Relaxed crystal structures

Ag (P63/mmc), relaxed in r2SCAN:
{"group": "P6_3/mmc", "cell": {"a": 2.9, "c": 9.504}, "sites": [["Ag", "2a", 0, 0, 0], ["Ag", "2c", "1/3", "2/3", 0.25]]}

MgAg6Al (P4/mmm), relaxed in r2SCAN:
{"group": "P4/mmm", "cell": {"a": 5.738, "c": 4.139}, "sites": [["Mg", "1a", 0, 0, 0], ["Ag", "2f", 0, 0.5, 0], ["Ag", "4k", 0.253, 0.253, 0.5], ["Al", "1c", 0.5, 0.5, 0]]}

Ag7Al (P4/mmm), relaxed in r2SCAN:
{"group": "P4/mmm", "cell": {"a": 5.78, "c": 4.07}, "sites": [["Ag", "1a", 0, 0, 0], ["Ag", "2f", 0, 0.5, 0], ["Ag", "4k", 0.2542, 0.2542, 0.5], ["Al", "1c", 0.5, 0.5, 0]]}

Ag8Sn3 (P21/m), relaxed in r2SCAN:
{"group": "P2_1/m", "cell": {"a": 5.229, "b": 4.831, "c": 16.824, "beta": 98.88}, "sites": [["Sn", "2e", 0.2874, 0.25, 0.4105], ["Ag", "2e", 0.8376, 0.25, 0.4997], ["Ag", "2e", 0.3708, 0.25, 0.5907], ["Ag", "2e", 0.925, 0.25, 0.6789], ["Sn", "2e", 0.4644, 0.25, 0.7722], ["Ag", "2e", 0.0101, 0.25, 0.858], ["Ag", "2e", 0.5418, 0.25, 0.954], ["Sn", "2e", 0.1238, 0.25, 0.0526], ["Ag", "2e", 0.6684, 0.25, 0.138], ["Ag", "2e", 0.1965, 0.25, 0.2317], ["Ag", "2e", 0.7479, 0.25, 0.3191]]}

Ag13Ga2 (P-1), relaxed in r2SCAN:
{"group": "P-1", "cell": {"a": 5.019, "b": 7.08, "c": 7.674, "alpha": 109.17, "beta": 95.58, "gamma": 89.51}, "sites": [["Ag", "1a", 0, 0, 0], ["Ag", "2i", 0.1376, 0.2566, 0.7907], ["Ag", "2i", 0.1992, 0.4007, 0.1961], ["Ag", "2i", 0.2644, 0.5265, 0.5984], ["Ag", "2i", 0.3324, 0.6645, 0.0017], ["Ag", "2i", 0.3854, 0.8045, 0.406], ["Ag", "2i", 0.4707, 0.9297, 0.7997], ["Ga", "2i", 0.0699, 0.1385, 0.3939]]}

Ag7Ga (P4/mmm), relaxed in r2SCAN:
{"group": "P4/mmm", "cell": {"a": 5.777, "c": 4.101}, "sites": [["Ag", "1a", 0, 0, 0], ["Ag", "2f", 0, 0.5, 0], ["Ag", "4k", 0.2523, 0.2523, 0.5], ["Ga", "1c", 0.5, 0.5, 0]]}

LiAg14In (Amm2), relaxed in r2SCAN:
{"group": "Amm2", "cell": {"a": 9.504, "b": 5.843, "c": 10.032}, "sites": [["Li", "2a", 0, 0, 0], ["Ag", "2b", 0.5, 0, 0.1635], ["Ag", "2b", 0.5, 0, 0.6629], ["Ag", "4c", 0.2498, 0, 0.8314], ["Ag", "4c", 0.2507, 0, 0.3305], ["Ag", "4d", 0, 0.2491, 0.249], ["Ag", "4e", 0.5, 0.2499, 0.4136], ["Ag", "8f", 0.2501, 0.2464, 0.081], ["In", "2a", 0, 0, 0.5006]]}

LiAg14In (I4/mmm), relaxed in r2SCAN:
{"group": "I4/mmm", "cell": {"a": 8.227, "c": 8.216}, "sites": [["In", "2a", 0, 0, 0], ["Li", "2b", 0, 0, 0.5], ["Ag", "4c", 0, 0.5, 0], ["Ag", "8h", 0.254, 0.254, 0], ["Ag", "16n", 0, 0.2502, 0.2522]]}

Ag6InSb (Pmm2), relaxed in PBEsol:
{"group": "Pmm2", "cell": {"a": 4.757, "b": 5.952, "c": 5.138}, "sites": [["Ag", "1a", 0, 0, 0], ["Ag", "1d", 0.5, 0.5, 0.3477], ["Ag", "2g", 0, 0.2526, 0.5162], ["Ag", "2h", 0.5, 0.2543, 0.8417], ["In", "1b", 0, 0.5, 0.0099], ["Sb", "1c", 0.5, 0, 0.3446]]}
